Relaxed structures: P21/c Ba3As14(001) on R-3m SrNiF6(10-10)

1 cell of Ba3As14(001) on 2 of SrNiF6(10-10), with [100] along [1-210]; the film is strained by +2.4% and −3.5% in the plane and +1.0% along its normal. The learned potential PET-MAD placed the film on the substrate, for up to three pairs of terminations. DFT then relaxed up to 6 Å on each side of the interface, with the rest of the substrate held and the rest of the film rigid, and the same atoms of each slab alone.

The interface (70 As, 15 Ba, 108 F, 18 Ni and 18 Sr atoms), relaxed in r2SCAN+rVV10:
229
Lattice="0 7.0419 0 -13.2033 0 0 0 0 60.48" pbc="T T F"
F -8.889 7.032 6.594
F -2.288 7.032 6.594
F -6.677 1.197 7.238
F -0.075 1.197 7.238
F -6.668 5.846 7.251
F -0.066 5.846 7.251
Ni -7.754 0 7.947
Ni -1.152 0 7.947
Sr -11.08 0 8.189
Sr -4.478 0 8.189
F -8.814 1.268 8.668
F -2.213 1.268 8.668
F -6.665 3.511 8.673
F -0.064 3.511 8.673
F -8.81 5.772 8.674
F -2.208 5.772 8.674
F -11.081 2.315 9.215
F -4.479 2.315 9.215
F -11.085 4.729 9.21
F -4.483 4.729 9.21
F -6.694 0.005 9.403
F -0.092 0.005 9.403
Ni -12.121 3.522 10.004
Ni -5.519 3.522 10.004
Sr -8.774 3.521 10.1
Sr -2.172 3.521 10.1
F -10.989 7.038 10.724
F -4.387 7.038 10.724
F -13.134 2.296 10.785
F -6.532 2.296 10.785
F -13.135 4.75 10.78
F -6.533 4.75 10.78
F -8.847 1.223 11.402
F -2.245 1.223 11.402
F -10.978 3.526 11.384
F -4.377 3.526 11.384
F -8.844 5.82 11.406
F -2.242 5.82 11.406
Ni -9.906 0 12.133
Sr -6.615 0 12.109
Ni -3.305 0 12.133
Sr -0.014 0 12.109
F -8.775 3.521 12.744
F -2.174 3.521 12.744
F -10.976 1.227 12.837
F -4.374 1.227 12.837
F -10.976 5.815 12.837
F -4.374 5.815 12.837
F -8.829 0 13.546
F -2.227 0 13.546
F -6.629 2.294 13.453
F -0.027 2.294 13.453
F -6.629 4.748 13.453
F -0.027 4.748 13.453
Sr -11.003 3.521 14.161
Ni -7.702 3.521 14.161
Sr -4.401 3.521 14.161
Ni -1.1 3.521 14.161
F -13.176 0 14.777
F -6.575 0 14.777
F -8.775 2.294 14.87
F -2.174 2.294 14.87
F -8.775 4.748 14.87
F -2.174 4.748 14.87
F -11.03 1.227 15.486
F -4.428 1.227 15.486
F -11.03 5.815 15.486
F -4.428 5.815 15.486
F -6.629 3.521 15.578
F -0.027 3.521 15.578
Ni -12.103 0 16.194
Sr -8.802 0 16.194
Ni -5.501 0 16.194
Sr -2.2 0 16.194
F -10.976 3.521 16.81
F -4.374 3.521 16.81
F -13.176 1.227 16.903
F -6.575 1.227 16.903
F -13.176 5.815 16.903
F -6.575 5.815 16.903
F -8.829 2.294 17.518
F -2.227 2.294 17.518
F -8.829 4.748 17.518
F -2.227 4.748 17.518
F -11.03 0 17.611
F -4.428 0 17.611
Ni -9.902 3.521 18.227
Sr -6.602 3.521 18.227
Ni -3.301 3.521 18.227
Sr 0 3.521 18.227
F -8.775 0 18.843
F -2.174 0 18.843
F -10.976 2.294 18.936
F -4.374 2.294 18.936
F -10.976 4.748 18.936
F -4.374 4.748 18.936
F -6.629 1.227 19.551
F -0.027 1.227 19.551
F -2.229 3.518 19.643
F -6.629 5.815 19.551
F -0.027 5.815 19.551
F -8.832 3.526 19.653
Sr -10.969 0.005 20.126
Sr -4.393 7.032 20.112
Ni -7.686 0.005 20.28
Ni -1.068 7.034 20.276
F -0.052 3.538 20.938
F -8.761 1.226 21.045
F -6.607 3.537 21.02
F -2.135 1.184 21.108
F -8.757 5.833 21.063
F -2.108 5.821 21.12
F -4.442 4.805 21.631
F -13.035 7.037 21.628
F -6.505 0.025 21.665
F -4.478 2.242 21.708
F -11.04 2.337 21.798
F -11.12 4.846 21.81
Sr -2.277 3.439 22.124
Sr -8.83 3.53 22.206
Ni -12.193 3.56 22.443
Ni -5.492 3.568 22.415
F -0.08 2.293 23.135
F -6.589 2.38 23.207
F -0.225 4.717 23.227
F -6.567 4.806 23.174
F -4.339 3.612 23.748
Sr -0.362 7.021 23.885
F -8.82 1.384 23.985
F -11.145 3.646 23.984
Sr -6.464 0.077 24.075
F -3.985 6.531 24.12
F -8.771 5.916 24.194
F -2.34 1.44 24.372
F -11.236 0.148 24.508
Ni -9.45 0.215 25.184
F -4.875 1.435 25.401
Ni -3.414 0.426 25.52
F -1.901 6.358 25.767
As -12.729 2.088 26.123
As -10.978 3.804 26.149
F -7.712 0.321 26.228
F -9.949 1.562 26.329
F -9.91 6.13 26.542
F -4.33 6.337 26.746
F -2.845 1.34 27.005
As -1.141 3.508 27.243
As -12.584 5.285 27.281
Ba -2.443 6.26 28.348
Ba -8.994 0.457 28.413
As -0.042 1.677 28.436
As -10.769 4.37 28.635
As -11.558 2.538 29.88
As -6.909 5.218 30.108
As -8.403 3.565 30.933
As -12.667 6.46 30.996
As -1.232 1.013 31.215
Ba -5.128 2.487 31.407
As -2.392 4.398 31.577
As -3.299 6.596 31.749
As -6.743 6.566 32.119
As -0.203 4.809 32.582
As -9.724 4.612 32.756
As -8.92 6.838 33.06
As -7.798 3.201 33.433
As -2.085 0.752 33.511
Ba -11.723 1.717 33.528
As -5.992 4.78 33.536
As -0.621 6.221 34.553
Ba -3.077 3.866 34.851
As -5.553 1.542 35.141
As -4.072 7.003 36.149
As -0.151 2.97 36.156
As -11.549 4.548 36.247
Ba -7.629 6.029 36.165
As -10.434 0.897 36.632
As -9.569 3.13 36.743
As -5.971 2.936 37.105
As -12.582 1.254 37.679
As -2.954 1.095 38.041
As -3.812 3.326 38.144
As -4.929 6.7 38.517
As -6.758 1.197 38.607
As -10.707 4.269 38.625
Ba -0.969 5.176 38.629
As -12.133 2.639 39.645
Ba -9.671 0.331 39.932
As -7.196 5.075 40.22
Ba -5.169 2.523 41.234
As -8.638 3.445 41.223
As -1.213 0.996 41.319
As -12.585 6.5 41.262
As -2.326 4.373 41.725
As -3.191 6.602 41.799
As -6.767 6.466 42.188
As -0.177 4.779 42.779
As -9.777 4.572 43.109
As -8.92 6.805 43.231
As -7.798 3.168 43.604
As -2.085 0.719 43.682
Ba -11.723 1.684 43.699
As -5.992 4.747 43.706
As -0.621 6.189 44.723
Ba -3.077 3.833 45.022
As -5.553 1.509 45.311
As -0.151 2.938 46.326
Ba -7.629 5.997 46.336
As -4.072 6.97 46.319
As -11.549 4.516 46.418
As -10.434 0.865 46.803
As -9.569 3.098 46.914
As -5.962 2.937 47.25
As -12.583 1.242 47.841
As -2.955 1.062 48.221
As -3.77 3.317 48.291
Ba -0.944 5.249 48.432
As -6.771 1.202 48.71
As -4.949 6.683 48.685
As -10.738 4.232 48.825
As -12.237 2.639 49.802
Ba -9.629 0.51 50.18
As -7.332 5.017 50.289
Ba -5.248 2.559 51.269
As -8.526 3.421 51.584
As -6.65 6.5 52.131
As -8.768 6.844 53.266
As -9.41 4.608 53.573
As -5.538 4.914 53.567
As -7.297 3.386 53.843

The strained slab of P21/c Ba3As14(001) alone (70 As and 15 Ba atoms), relaxed in r2SCAN+rVV10:
85
Lattice="0 7.0419 0 -13.2033 0 0 0 0 40.96" pbc="T T F"
As -11.92 4.28 6.619
As -0.521 2.78 6.832
As -9.847 2.96 6.927
As -10.643 0.743 7.111
As -12.698 1.167 8.291
As -10.713 4.191 8.914
Ba -0.799 5.098 9.143
Ba -9.685 0.19 10.146
As -12.001 2.627 10.189
As -6.979 5.148 10.622
As -8.51 3.535 11.483
As -1.161 1.021 11.709
As -12.531 6.509 11.718
Ba -5.154 2.46 11.975
As -2.355 4.376 12.145
As -3.161 6.634 12.171
As -6.731 6.508 12.618
As -0.171 4.782 13.174
As -9.725 4.598 13.358
As -8.903 6.834 13.611
As -7.781 3.197 13.984
As -2.068 0.748 14.062
Ba -11.707 1.713 14.079
As -5.976 4.776 14.087
As -0.605 6.217 15.104
Ba -3.06 3.862 15.402
As -5.537 1.538 15.691
As -0.134 2.966 16.706
Ba -7.612 6.025 16.716
As -4.055 6.999 16.7
As -11.532 4.545 16.798
As -10.418 0.893 17.183
As -9.552 3.127 17.294
As -5.954 2.932 17.656
As -12.565 1.25 18.23
As -2.938 1.091 18.592
As -3.796 3.322 18.695
As -4.913 6.696 19.068
As -6.741 1.193 19.158
As -10.691 4.265 19.176
Ba -0.953 5.172 19.18
As -12.117 2.636 20.196
Ba -9.654 0.327 20.483
As -7.18 5.071 20.771
Ba -5.152 2.519 21.785
As -8.621 3.441 21.774
As -12.569 6.496 21.813
As -1.196 0.993 21.87
As -2.309 4.369 22.276
As -3.175 6.598 22.35
As -6.75 6.462 22.739
As -0.161 4.775 23.33
As -9.76 4.568 23.661
As -8.903 6.801 23.782
As -2.068 0.715 24.233
Ba -11.707 1.68 24.25
As -7.781 3.164 24.155
As -5.976 4.743 24.257
As -0.605 6.185 25.274
Ba -3.06 3.829 25.573
As -5.537 1.505 25.862
As -0.134 2.934 26.877
Ba -7.612 5.993 26.887
As -4.055 6.966 26.87
As -11.532 4.512 26.969
As -10.418 0.861 27.354
As -9.552 3.094 27.465
As -5.945 2.933 27.801
As -12.567 1.238 28.392
As -2.939 1.058 28.772
As -3.753 3.313 28.841
Ba -0.928 5.245 28.983
As -4.932 6.679 29.236
As -6.754 1.198 29.261
As -10.722 4.228 29.376
As -12.22 2.635 30.353
Ba -9.612 0.506 30.731
As -7.315 5.013 30.84
Ba -5.232 2.555 31.82
As -8.51 3.417 32.135
As -6.633 6.496 32.682
As -8.751 6.84 33.817
As -9.393 4.604 34.124
As -5.521 4.91 34.118
As -7.28 3.382 34.395
